Relaxed structures from a DFT study of an N dangling bond (backed by two Ga and one Al) near the interface of Si3N4 on the polar faces of Al0.25Ga0.75N

They can include metastable forms and reference structures, such as a clean host or a free molecule. Learned potentials proposed many of the starting structures, and made any amorphous part.

A periodic cell (Al20Ga55H20N146Si50, net moment 1 μB), relaxed in HSE06:
291
Lattice="11.4786 0 0 -0.4415 11.4701 0 -0.3003 -0.2072 23.7841" pbc="T T T"
H 7.281 10.322 0.015
N 10.198 1.204 0.471
N 0.041 6.632 0.532
N 9.172 4.411 0.676
N 6.992 1.978 0.801
N 3.83 2.715 0.83
N 0.747 3.522 0.833
N 6.089 5.02 0.765
N 2.118 8.9 0.841
N 10.561 9.683 0.824
N 4.304 11.079 0.768
N 8.31 7.371 0.912
N 1.634 0.417 0.957
N 3.092 5.799 0.957
N 7.473 10.427 0.999
N 5.241 8.034 1.113
Ga 8.743 2.499 1.24
Ga 10.144 7.857 1.33
Al 9.252 10.975 1.313
Ga 6.536 0.274 1.423
Ga 3.361 0.896 1.433
Al 0.403 1.68 1.354
Ga 5.687 3.186 1.395
Ga 10.95 4.873 1.391
Ga 7.831 5.574 1.44
Ga 1.788 7.05 1.372
Al 0.834 10.191 1.421
Ga 2.572 4.089 1.456
Al 4.755 6.235 1.455
Ga 7.015 8.641 1.539
Ga 3.883 9.346 1.496
N 9.226 10.939 3.232
N 0.356 1.757 3.271
N 8.791 2.516 3.251
N 10.963 4.847 3.305
N 10.102 7.841 3.291
N 0.858 10.076 3.328
N 6.526 0.204 3.371
N 3.492 0.957 3.38
N 5.661 3.319 3.355
N 2.571 4.053 3.404
N 7.825 5.547 3.365
N 4.821 6.317 3.382
N 1.732 7.113 3.369
N 3.888 9.329 3.429
N 6.957 8.616 3.455
Ga 1.685 0.447 3.914
Ga 10.097 1.243 3.939
Ga 6.998 2.013 3.926
Ga 9.202 4.286 3.949
Al 3.034 5.827 3.923
Ga 10.544 9.648 3.929
Ga 3.902 2.756 3.988
Ga 0.8 3.52 3.964
Al 6.091 5.05 3.977
Ga -0.034 6.607 3.991
Ga 8.334 7.339 3.978
Al 5.214 8.079 3.999
Al 2.132 8.854 3.999
Ga 7.454 10.439 3.971
Ga 4.343 11.148 4.037
N 2.996 5.841 5.849
N 1.693 0.46 5.889
N 10.096 1.226 5.892
N 6.987 1.957 5.899
N 3.894 2.75 5.929
N 0.773 3.543 5.919
N 9.251 4.299 5.899
N 6.107 5.04 5.86
N -0.033 6.558 5.941
N 8.335 7.358 5.913
N 5.191 8.128 5.884
N 2.161 8.851 5.899
N 10.534 9.65 5.88
N 7.422 10.455 5.921
N 4.368 11.13 5.986
Al 6.547 0.213 6.532
Ga 8.761 2.497 6.511
Ga 5.667 3.256 6.533
Ga 2.567 4.05 6.522
Al 10.982 4.8 6.522
Ga 7.873 5.556 6.498
Ga 4.773 6.32 6.511
Al 1.72 7.092 6.491
Ga 10.112 7.873 6.533
Ga 6.973 8.643 6.501
Al 3.894 9.363 6.519
Ga 0.83 10.146 6.547
Ga 9.21 10.916 6.543
Ga 3.451 0.964 6.563
Ga 0.384 1.736 6.555
N 6.537 0.215 8.435
N 10.991 4.788 8.418
N 7.826 5.551 8.433
N 1.725 7.093 8.381
N 6.944 8.624 8.446
N 3.922 9.326 8.41
N 3.422 0.999 8.525
N 0.416 1.699 8.526
N 8.757 2.5 8.453
N 5.63 3.282 8.49
N 2.61 4.006 8.482
N 4.826 6.314 8.471
N 10.105 7.909 8.474
N 0.845 10.189 8.519
N 9.211 10.913 8.494
Ga 9.198 4.308 9.028
Al 6.105 5.031 9.05
Ga -0.04 6.601 9.025
Ga 8.312 7.358 9.015
Al 5.222 8.087 9.027
Ga 10.087 1.234 9.108
Ga 6.98 1.997 9.091
Al 3.897 2.756 9.102
Ga 0.842 3.514 9.13
Ga 3.021 5.813 9.089
Ga 2.154 8.855 9.107
Ga 7.426 10.406 9.084
Ga 4.31 11.131 9.062
Al 1.716 0.451 9.166
Ga 10.559 9.692 9.19
N 6.127 4.998 10.944
N -0.019 6.639 10.948
N 8.341 7.379 10.923
N 5.21 8.083 10.915
N 3.902 2.763 11.002
N 9.194 4.311 10.952
N 2.963 5.84 11.036
N 7.429 10.409 11.048
N 4.265 11.044 11.003
N 1.685 0.449 11.087
N 10.067 1.293 11.051
N 7.037 1.979 11.062
N 0.819 3.495 11.126
N 2.176 8.805 11.075
N 10.556 9.752 11.209
Ga 10.967 4.863 11.526
Ga 6.464 0.166 11.592
Al 0.353 1.706 11.645
Al 8.786 2.577 11.576
Ga 5.668 3.227 11.628
Ga 7.86 5.617 11.581
Ga 4.781 6.269 11.557
Ga 10.096 7.897 11.602
Ga 6.981 8.593 11.564
Al 3.925 9.262 11.6
Ga 3.474 0.964 11.703
Al 1.667 7.07 11.675
Ga 2.603 4.056 11.782
Ga 9.13 11.025 11.754
Ga 0.941 10.115 11.865
H 0.237 1.507 13.224
H 3.705 1.119 13.285
N 6.096 0.026 13.426
N 8.942 2.944 13.382
N 10.795 5.197 13.453
N 8.076 5.765 13.495
N 5.008 6.101 13.455
N 1.386 7.156 13.547
N 9.985 7.81 13.494
N 6.974 8.273 13.45
N 4.053 8.685 13.553
N 5.57 3.138 13.733
N 2.947 4.279 13.659
N 9.02 0.004 13.807
N 1.57 9.832 13.814
H 6.54 3.393 13.946
H -0.019 4.533 13.876
Si 9.152 4.564 13.928
H 4.258 9.618 13.944
Si 8.39 7.407 14.007
Si 5.484 7.612 14.041
Si -0.22 6.839 14.114
Si 4.547 4.652 14.216
H 0.452 2.65 14.307
Si 2.378 8.346 14.313
H 9.317 10.983 14.36
Si 5.612 1.355 14.457
Si 6.955 11.196 14.489
Si 8.843 1.727 14.567
N 0.555 3.391 15.01
Si 2.174 3.908 15.126
Si 0.898 10.607 15.11
N 7.264 1.391 15.152
N 1.529 0.808 15.38
N 10.674 10.656 15.53
N 9.204 4.317 15.595
N 3.369 2.748 15.708
N 8.458 7.855 15.713
N 4.662 0.48 15.771
N 10.102 1.84 15.765
N 5.684 7.658 15.752
N 6.585 10.183 15.788
N 4.697 4.84 15.948
N -0.392 6.79 15.865
Si 10.617 3.461 16.025
N 2.804 8.05 16.005
Si -0.094 0.812 16.135
Si 3.026 1.187 16.144
H 9.039 5.107 16.203
N 1.942 5.257 16.254
Si 7.03 8.593 16.289
Si 9.801 7.585 16.747
Si 4.368 7.935 16.746
N 1.281 10.025 16.747
Si 4.531 3.351 16.843
Si 5.268 10.872 16.777
H 6.412 2.063 16.927
Si 0.487 5.754 17.005
Si 3.435 5.4 17.057
Si -0.369 10.203 17.149
Si 2.506 9.165 17.445
N 4.238 9.582 17.374
N 11.064 4.218 17.467
N 5.687 2.367 17.581
H 6.808 6.057 17.699
N 2.591 1.364 17.788
N 10.296 8.918 17.786
N -0.145 0.319 17.858
N 9.399 6.435 17.942
N 6.841 0.128 18.032
N 4.048 6.71 17.951
N 7.078 8.775 18.004
N 3.494 4.013 18.062
H 2.031 0.629 18.191
N 0.6 6.752 18.438
H 8.741 2.15 18.528
Si 7.929 6 18.652
Si 7.365 10.367 18.73
Si 2.674 2.737 18.798
Si 10.06 3.897 18.906
Si 5.902 1.288 19.011
N 9.649 2.215 18.976
N 8.354 4.437 19.202
Si 10.566 6.519 19.226
N 2.107 8.85 19.182
Si 10.363 0.69 19.273
N 8.975 10.679 19.35
Si 10.106 9.303 19.485
Si 6.499 8.132 19.567
Si 4.27 6.289 19.673
N 4.98 -0.057 19.81
N 1.301 3.038 19.825
Si 1.6 7.271 19.785
N 10.931 4.985 19.931
N 3.815 2.3 19.981
N 5.42 4.916 20.033
N 2.559 5.868 20.125
N 7.496 6.869 20.101
N 4.892 7.935 20.115
N 6.395 2.494 20.226
N 9.895 7.78 20.168
N 6.64 9.759 20.17
Si 7.102 4.065 20.296
N 2.137 0.325 20.357
N -0.027 9.895 20.435
Si 1.718 10.069 20.42
Si 1.125 4.665 20.467
Si 4.892 3.375 20.614
Si 3.771 0.736 20.655
Si 4.785 9.744 20.654
Si 1.128 1.606 20.904
N 10.988 0.942 20.996
H -0.385 10.706 20.951
Si 8.691 7.382 21.318
H 0.145 8.225 21.347
N 0.693 7.367 21.398
N 3.141 9.898 21.514
Si 7.263 10.097 21.767
N 8.375 0.282 22.015
N 7.342 4.334 22.035
N 0.771 4.831 22.181
N 9.543 6.034 22.212
N 8.207 8.752 22.175
H 7.567 0.833 22.323
N 4.065 0.944 22.332
N 4.504 3.649 22.269
N 5.535 10.163 22.252
Si 9.81 1.259 22.372
N 1.664 2.3 22.394
N 10.104 3.038 22.381
H 5.449 6.159 22.42
Si -0.17 6.241 22.49
Si 8.954 4.41 22.687
Si 5.755 4.762 22.791
Si 4.053 10.83 22.802
Si 3.419 2.416 22.893
Si 0.365 3.352 22.893
H 1.89 8.68 23.605
H 10.21 9.457 23.586
H 7.954 7.325 23.687

A periodic cell (Al20Ga55H20N146Si50, charge -1), relaxed in HSE06:
291
Lattice="11.4786 0 0 -0.4415 11.4701 0 -0.3003 -0.2072 23.7841" pbc="T T T"
H 7.28 10.279 0.028
N 10.198 1.202 0.472
N 0.041 6.634 0.535
N 9.172 4.413 0.681
N 6.99 1.977 0.81
N 3.832 2.712 0.837
N 0.749 3.522 0.839
N 6.087 5.021 0.771
N 10.565 9.684 0.833
N 4.303 11.078 0.774
N 8.309 7.375 0.929
N 2.121 8.904 0.855
N 1.636 0.417 0.966
N 3.098 5.799 0.982
N 5.237 8.029 1.036
N 7.471 10.412 1.009
Ga 8.738 2.501 1.245
Ga 10.132 7.861 1.336
Al 9.242 10.961 1.318
Ga 6.539 0.26 1.42
Ga 3.37 0.882 1.438
Al 0.404 1.678 1.359
Ga 5.688 3.196 1.401
Ga 10.951 4.877 1.395
Ga 7.821 5.584 1.444
Al 4.767 6.329 1.446
Ga 1.8 7.057 1.377
Al 0.845 10.186 1.427
Ga 2.584 4.096 1.468
Ga 6.92 8.606 1.528
Ga 3.947 9.279 1.473
N 9.228 10.941 3.238
N 0.353 1.756 3.276
N 8.792 2.515 3.257
N 10.962 4.846 3.311
N 10.106 7.838 3.299
N 0.853 10.078 3.338
N 6.526 0.201 3.375
N 3.491 0.957 3.388
N 5.662 3.311 3.364
N 2.567 4.044 3.416
N 7.823 5.543 3.372
N 4.811 6.288 3.413
N 1.731 7.112 3.382
N 3.874 9.343 3.444
N 6.976 8.618 3.477
Ga 1.686 0.445 3.911
Ga 10.095 1.24 3.94
Ga 6.996 2.004 3.923
Ga 9.198 4.288 3.948
Al 3.041 5.822 3.92
Al 5.211 8.073 3.941
Ga 10.542 9.646 3.928
Ga 3.902 2.752 3.989
Ga 0.798 3.518 3.965
Al 6.081 5.048 3.978
Ga -0.031 6.609 3.991
Ga 8.328 7.344 3.975
Al 2.14 8.858 3.997
Ga 7.452 10.425 3.964
Ga 4.339 11.135 4.031
N 1.692 0.459 5.894
N 10.096 1.224 5.898
N 6.988 1.955 5.904
N 3.893 2.748 5.936
N 0.771 3.54 5.925
N 9.252 4.295 5.904
N 6.111 5.033 5.87
N 2.989 5.837 5.858
N -0.035 6.554 5.948
N 8.338 7.352 5.921
N 5.19 8.125 5.868
N 2.155 8.848 5.907
N 10.531 9.649 5.886
N 7.422 10.457 5.928
N 4.368 11.132 5.993
Al 6.546 0.21 6.528
Ga 8.76 2.495 6.508
Ga 5.668 3.254 6.531
Ga 2.567 4.049 6.519
Al 10.981 4.799 6.521
Ga 7.873 5.554 6.495
Ga 4.773 6.324 6.49
Al 1.718 7.09 6.488
Ga 10.11 7.87 6.53
Ga 6.966 8.638 6.479
Al 3.897 9.357 6.5
Ga 0.829 10.143 6.542
Ga 9.206 10.913 6.54
Ga 3.453 0.96 6.559
Ga 0.383 1.734 6.553
N 6.536 0.214 8.438
N 10.99 4.787 8.422
N 7.827 5.549 8.436
N 1.723 7.091 8.383
N 6.943 8.622 8.44
N 3.922 9.324 8.405
N 3.421 0.997 8.528
N 0.415 1.698 8.53
N 8.756 2.499 8.456
N 5.63 3.279 8.495
N 2.609 4.003 8.485
N 4.825 6.312 8.467
N 10.105 7.908 8.477
N 0.844 10.189 8.521
N 9.21 10.912 8.497
Ga 9.197 4.307 9.026
Al 6.103 5.031 9.042
Ga -0.04 6.6 9.022
Ga 8.309 7.358 9.007
Al 5.221 8.085 9.015
Ga 10.086 1.232 9.104
Ga 6.979 1.995 9.088
Al 3.896 2.754 9.099
Ga 0.842 3.513 9.126
Ga 3.023 5.812 9.081
Ga 2.155 8.855 9.098
Ga 7.424 10.402 9.075
Ga 4.309 11.128 9.053
Al 1.716 0.45 9.163
Ga 10.559 9.69 9.185
N 6.126 4.999 10.941
N -0.02 6.639 10.949
N 8.34 7.378 10.92
N 5.21 8.082 10.91
N 3.9 2.763 11.002
N 9.194 4.311 10.953
N 2.963 5.84 11.034
N 7.428 10.407 11.045
N 4.264 11.043 11.001
N 1.685 0.449 11.089
N 10.066 1.293 11.051
N 7.037 1.978 11.062
N 0.818 3.495 11.127
N 2.176 8.804 11.073
N 10.556 9.751 11.209
Ga 10.967 4.863 11.523
Ga 6.463 0.164 11.587
Al 0.352 1.706 11.643
Al 8.785 2.576 11.574
Ga 5.667 3.227 11.622
Ga 7.859 5.617 11.576
Ga 4.781 6.27 11.551
Ga 10.094 7.896 11.598
Ga 6.98 8.591 11.558
Al 3.924 9.261 11.592
Ga 3.475 0.963 11.699
Al 1.667 7.07 11.671
Ga 9.129 11.023 11.746
Ga 2.603 4.057 11.777
Ga 0.941 10.114 11.86
H 0.236 1.51 13.222
H 3.71 1.118 13.283
N 6.096 0.026 13.423
N 8.942 2.945 13.381
N 6.973 8.273 13.447
N 10.794 5.198 13.451
N 8.075 5.766 13.493
N 5.007 6.102 13.452
N 1.385 7.157 13.545
N 9.984 7.81 13.492
N 4.052 8.686 13.55
N 5.568 3.139 13.731
N 2.946 4.281 13.656
N 9.019 0.005 13.807
N 1.569 9.832 13.814
H 6.538 3.394 13.943
H -0.02 4.534 13.875
Si 9.151 4.565 13.926
H 4.258 9.619 13.939
Si 8.389 7.408 14.005
Si 5.483 7.613 14.039
Si -0.221 6.84 14.112
Si 4.546 4.653 14.213
H 0.451 2.651 14.305
Si 2.377 8.347 14.312
H 9.317 10.983 14.358
Si 5.609 1.355 14.453
Si 6.954 11.197 14.487
Si 8.843 1.726 14.565
N 0.554 3.392 15.008
N 7.263 1.393 15.147
Si 2.173 3.91 15.124
Si 0.898 10.607 15.11
N 1.529 0.808 15.378
N 10.674 10.657 15.531
N 9.203 4.318 15.593
N 3.368 2.749 15.704
N 5.683 7.66 15.75
N 8.458 7.856 15.711
N 4.66 0.481 15.768
N 10.103 1.841 15.762
N 6.585 10.185 15.785
N 4.694 4.842 15.944
N -0.393 6.792 15.864
Si 10.616 3.462 16.025
N 2.803 8.05 16.002
Si -0.094 0.813 16.136
Si 3.025 1.188 16.143
H 9.039 5.106 16.202
N 1.941 5.259 16.251
Si 7.03 8.595 16.29
Si 9.8 7.586 16.748
Si 4.368 7.935 16.745
N 1.281 10.025 16.747
Si 4.529 3.353 16.84
Si 5.268 10.875 16.779
H 6.413 2.067 16.926
Si 0.486 5.756 17.006
Si 3.433 5.402 17.057
Si -0.368 10.206 17.151
Si 2.506 9.165 17.447
N 4.237 9.583 17.369
N 11.064 4.22 17.465
N 5.685 2.371 17.576
H 6.812 6.06 17.7
N 2.588 1.368 17.785
N 10.294 8.921 17.785
N -0.144 0.322 17.857
N 9.401 6.435 17.943
N 4.048 6.711 17.95
N 6.839 0.133 18.029
N 7.078 8.779 18.002
N 3.49 4.013 18.056
H 2.042 0.627 18.197
N 0.602 6.755 18.435
H 8.724 2.155 18.573
Si 7.931 6.003 18.657
Si 7.364 10.372 18.73
Si 2.678 2.737 18.801
Si 10.06 3.9 18.907
Si 5.892 1.293 19.012
N 9.654 2.219 18.973
N 8.356 4.439 19.203
Si 10.569 6.521 19.229
N 2.105 8.851 19.18
Si 10.366 0.694 19.279
N 8.976 10.684 19.345
Si 10.104 9.306 19.488
Si 6.501 8.137 19.571
Si 4.275 6.291 19.677
N 4.976 -0.055 19.798
N 1.308 3.04 19.828
Si 1.6 7.272 19.788
N 10.936 4.986 19.928
N 3.829 2.294 19.97
N 5.42 4.912 20.021
N 2.561 5.869 20.122
N 7.499 6.873 20.102
N 4.893 7.939 20.11
N 6.401 2.495 20.222
N 9.896 7.782 20.165
N 6.644 9.763 20.168
Si 7.104 4.067 20.303
N 2.137 0.33 20.353
N -0.025 9.899 20.43
Si 1.722 10.073 20.422
Si 1.128 4.666 20.473
Si 4.896 3.375 20.618
Si 3.773 0.732 20.659
Si 4.788 9.755 20.658
Si 1.129 1.608 20.91
H -0.383 10.709 20.95
N 10.991 0.943 20.997
Si 8.694 7.388 21.325
H 0.147 8.225 21.346
N 0.692 7.366 21.394
N 3.144 9.909 21.506
Si 7.262 10.11 21.771
N 8.377 0.295 22.01
N 7.345 4.331 22.036
N 0.771 4.833 22.183
N 9.545 6.036 22.209
N 8.219 8.77 22.162
N 5.538 10.196 22.235
H 7.572 0.839 22.335
N 4.063 0.944 22.333
N 4.504 3.647 22.268
Si 9.811 1.263 22.384
N 1.666 2.302 22.396
N 10.108 3.041 22.383
H 5.455 6.149 22.4
Si -0.168 6.243 22.502
Si 8.953 4.412 22.695
Si 5.752 4.767 22.806
Si 4.058 10.83 22.817
Si 3.423 2.415 22.903
Si 0.368 3.354 22.902
H 1.899 8.676 23.621
H 10.216 9.457 23.596
H 7.935 7.321 23.706

A periodic cell (Al20Ga55H20N146Si50, charge +1), relaxed in HSE06:
291
Lattice="11.4786 0 0 -0.4415 11.4701 0 -0.3003 -0.2072 23.7841" pbc="T T T"
H 7.27 10.304 0.017
N 10.196 1.205 0.469
N 0.038 6.634 0.532
N 9.17 4.412 0.678
N 6.987 1.978 0.802
N 3.829 2.717 0.831
N 0.747 3.526 0.835
N 6.082 5.024 0.769
N 2.117 8.906 0.84
N 10.559 9.684 0.821
N 4.299 11.08 0.769
N 8.301 7.371 0.916
N 1.634 0.423 0.975
N 3.087 5.805 1.018
N 7.465 10.418 1
N 5.227 8.033 1.07
Ga 8.738 2.501 1.245
Ga 10.126 7.863 1.331
Al 9.241 10.967 1.313
Ga 6.537 0.267 1.424
Ga 3.374 0.891 1.44
Al 0.389 1.686 1.359
Ga 5.689 3.194 1.402
Ga 10.943 4.877 1.396
Ga 7.827 5.578 1.445
Ga 1.764 7.077 1.383
Al 0.831 10.184 1.423
Ga 2.564 4.063 1.466
Al 4.788 6.294 1.473
Ga 6.956 8.622 1.521
Ga 3.915 9.312 1.478
N 9.224 10.938 3.231
N 0.355 1.755 3.271
N 8.79 2.514 3.251
N 10.961 4.845 3.307
N 10.103 7.838 3.29
N 0.853 10.077 3.327
N 6.524 0.202 3.371
N 3.488 0.957 3.383
N 5.661 3.312 3.359
N 2.57 4.055 3.406
N 7.821 5.542 3.368
N 4.812 6.291 3.397
N 1.734 7.109 3.369
N 3.879 9.335 3.432
N 6.961 8.613 3.459
Ga 1.683 0.446 3.92
Ga 10.093 1.238 3.94
Ga 6.997 2.005 3.929
Al 3.037 5.823 3.942
Ga 10.538 9.646 3.929
Ga 3.905 2.752 3.991
Ga 0.793 3.518 3.968
Ga 9.198 4.284 3.951
Al 6.088 5.042 3.985
Ga -0.04 6.605 3.993
Ga 8.329 7.339 3.974
Al 5.21 8.075 3.971
Al 2.135 8.859 3.999
Ga 7.452 10.43 3.965
Ga 4.342 11.142 4.035
N 1.691 0.457 5.892
N 10.096 1.223 5.893
N 6.987 1.954 5.902
N 3.891 2.748 5.932
N 0.774 3.539 5.921
N 9.251 4.295 5.901
N 6.108 5.033 5.869
N 2.991 5.837 5.859
N -0.033 6.555 5.941
N 8.334 7.353 5.913
N 5.188 8.123 5.872
N 2.156 8.847 5.899
N 10.532 9.647 5.88
N 7.42 10.451 5.92
N 4.365 11.128 5.987
Al 6.546 0.208 6.529
Ga 8.761 2.494 6.511
Ga 5.668 3.252 6.535
Ga 2.566 4.046 6.528
Al 10.98 4.797 6.522
Ga 7.874 5.552 6.498
Ga 4.774 6.319 6.506
Al 1.717 7.09 6.495
Ga 10.109 7.87 6.53
Ga 6.968 8.637 6.491
Al 3.894 9.356 6.511
Ga 0.827 10.142 6.546
Ga 9.207 10.912 6.54
Ga 3.45 0.959 6.564
Ga 0.382 1.732 6.556
N 6.536 0.21 8.435
N 10.991 4.785 8.421
N 7.827 5.547 8.435
N 1.724 7.089 8.386
N 6.943 8.619 8.442
N 3.921 9.322 8.408
N 3.421 0.995 8.528
N 0.416 1.696 8.529
N 8.757 2.496 8.455
N 5.629 3.276 8.496
N 2.609 4.001 8.489
N 4.824 6.309 8.473
N 10.104 7.905 8.473
N 0.844 10.186 8.521
N 9.21 10.909 8.493
Ga 9.197 4.304 9.025
Al 6.105 5.028 9.045
Ga -0.042 6.598 9.024
Ga 8.31 7.355 9.009
Al 5.221 8.084 9.022
Ga 10.087 1.229 9.106
Ga 6.982 1.991 9.086
Al 3.896 2.75 9.101
Ga 0.84 3.509 9.128
Ga 3.021 5.809 9.086
Ga 2.153 8.853 9.103
Ga 7.426 10.4 9.075
Ga 4.31 11.125 9.057
Al 1.716 0.448 9.165
Ga 10.557 9.687 9.183
N 6.127 4.996 10.945
N 8.34 7.375 10.921
N 5.209 8.077 10.915
N 3.902 2.757 11.009
N 9.194 4.307 10.952
N 2.965 5.833 11.046
N -0.02 6.636 10.95
N 7.431 10.403 11.043
N 4.265 11.039 11.003
N 1.687 0.447 11.093
N 10.069 1.29 11.053
N 7.038 1.973 11.062
N 0.82 3.493 11.133
N 2.176 8.799 11.076
N 10.556 9.747 11.206
Ga 10.964 4.861 11.522
Ga 4.786 6.267 11.55
Ga 6.467 0.158 11.582
Al 0.352 1.703 11.647
Al 8.787 2.573 11.574
Ga 5.674 3.223 11.612
Ga 7.863 5.615 11.573
Ga 10.094 7.894 11.596
Ga 6.982 8.59 11.557
Al 3.924 9.257 11.593
Ga 3.477 0.953 11.702
Al 1.665 7.067 11.671
Ga 9.132 11.02 11.743
Ga 2.605 4.046 11.762
Ga 0.937 10.11 11.854
H 0.24 1.518 13.231
H 3.722 1.117 13.288
N 6.108 0.016 13.42
N 8.937 2.943 13.383
N 6.97 8.272 13.449
N 10.785 5.197 13.451
N 8.066 5.765 13.495
N 5.003 6.096 13.459
N 9.982 7.805 13.492
N 1.392 7.136 13.553
N 4.049 8.678 13.554
N 5.58 3.132 13.746
N 2.971 4.262 13.68
N 9.029 0 13.805
N 1.561 9.816 13.814
H 6.556 3.38 13.941
H -0.032 4.53 13.871
Si 9.144 4.562 13.928
H 4.255 9.612 13.941
Si 8.386 7.408 14.006
Si 5.482 7.618 14.043
Si -0.226 6.833 14.114
Si 4.586 4.643 14.231
H 0.455 2.666 14.306
Si 2.378 8.34 14.317
Si 5.634 1.345 14.443
H 9.328 10.979 14.354
Si 6.967 11.185 14.483
Si 8.85 1.72 14.562
N 0.549 3.407 15.012
Si 0.897 10.602 15.108
N 7.273 1.382 15.15
Si 2.15 3.941 15.153
N 1.536 0.807 15.374
N 10.676 10.661 15.53
N 9.196 4.321 15.598
N 3.338 2.783 15.735
N 8.458 7.856 15.713
N 4.666 0.502 15.76
N 10.107 1.845 15.763
N 5.684 7.657 15.753
N 6.585 10.181 15.786
N -0.393 6.793 15.866
Si 10.608 3.468 16.03
N 4.714 4.844 15.958
N 2.805 8.049 16.009
Si -0.094 0.815 16.133
Si 3.034 1.185 16.126
H 9.03 5.114 16.201
N 1.945 5.278 16.266
Si 7.031 8.592 16.292
Si 9.8 7.589 16.749
Si 4.372 7.945 16.747
N 1.282 10.029 16.745
Si 5.274 10.881 16.774
H 6.421 2.063 16.926
Si 4.553 3.363 16.856
Si 0.478 5.766 17.014
Si 3.442 5.416 17.064
Si -0.367 10.207 17.151
Si 2.506 9.171 17.447
N 4.237 9.595 17.365
N 11.066 4.225 17.469
N 5.693 2.365 17.578
H 6.813 6.058 17.699
N 2.599 1.368 17.776
N 10.296 8.923 17.786
N -0.134 0.326 17.858
N 9.403 6.439 17.947
N 6.842 0.132 18.029
N 4.058 6.718 17.956
N 7.078 8.778 18.005
H 1.967 0.662 18.128
N 3.498 4.014 18.057
N 0.6 6.759 18.442
H 8.744 2.155 18.531
Si 7.932 6.003 18.655
Si 7.367 10.371 18.729
Si 2.676 2.735 18.803
Si 10.062 3.901 18.911
Si 5.905 1.288 19.017
N 9.655 2.22 18.973
N 8.359 4.441 19.206
Si 10.568 6.525 19.234
N 2.11 8.855 19.18
Si 10.367 0.696 19.275
N 8.978 10.686 19.345
Si 10.106 9.309 19.487
Si 6.504 8.138 19.571
Si 4.276 6.301 19.681
N 4.987 -0.053 19.81
N 1.308 3.042 19.827
Si 1.602 7.277 19.787
N 10.939 4.989 19.935
N 3.826 2.3 19.971
N 5.418 4.918 20.024
N 2.564 5.872 20.121
N 7.498 6.873 20.103
N 4.896 7.943 20.117
N 6.398 2.5 20.222
N 9.895 7.787 20.172
N 6.644 9.765 20.169
N 2.139 0.334 20.345
Si 7.109 4.067 20.301
N -0.024 9.9 20.432
Si 1.72 10.077 20.415
Si 1.132 4.671 20.471
Si 4.894 3.38 20.617
Si 3.773 0.735 20.654
Si 4.789 9.749 20.656
Si 1.128 1.607 20.905
N 10.99 0.945 20.995
H -0.383 10.709 20.951
Si 8.691 7.387 21.324
H 0.152 8.232 21.349
N 0.693 7.369 21.395
N 3.143 9.911 21.506
Si 7.267 10.109 21.767
N 8.375 0.293 22.012
N 7.342 4.334 22.036
N 0.781 4.837 22.187
N 9.544 6.036 22.21
N 8.211 8.763 22.17
N 5.537 10.181 22.244
H 7.571 0.836 22.342
N 4.066 0.949 22.33
N 4.498 3.657 22.269
Si 9.81 1.263 22.376
N 1.663 2.299 22.397
N 10.109 3.044 22.38
H 5.454 6.158 22.407
Si -0.171 6.245 22.493
Si 8.953 4.413 22.691
Si 5.757 4.768 22.799
Si 4.053 10.833 22.807
Si 3.42 2.416 22.895
Si 0.362 3.354 22.894
H 1.889 8.679 23.604
H 10.206 9.456 23.584
H 7.938 7.316 23.691
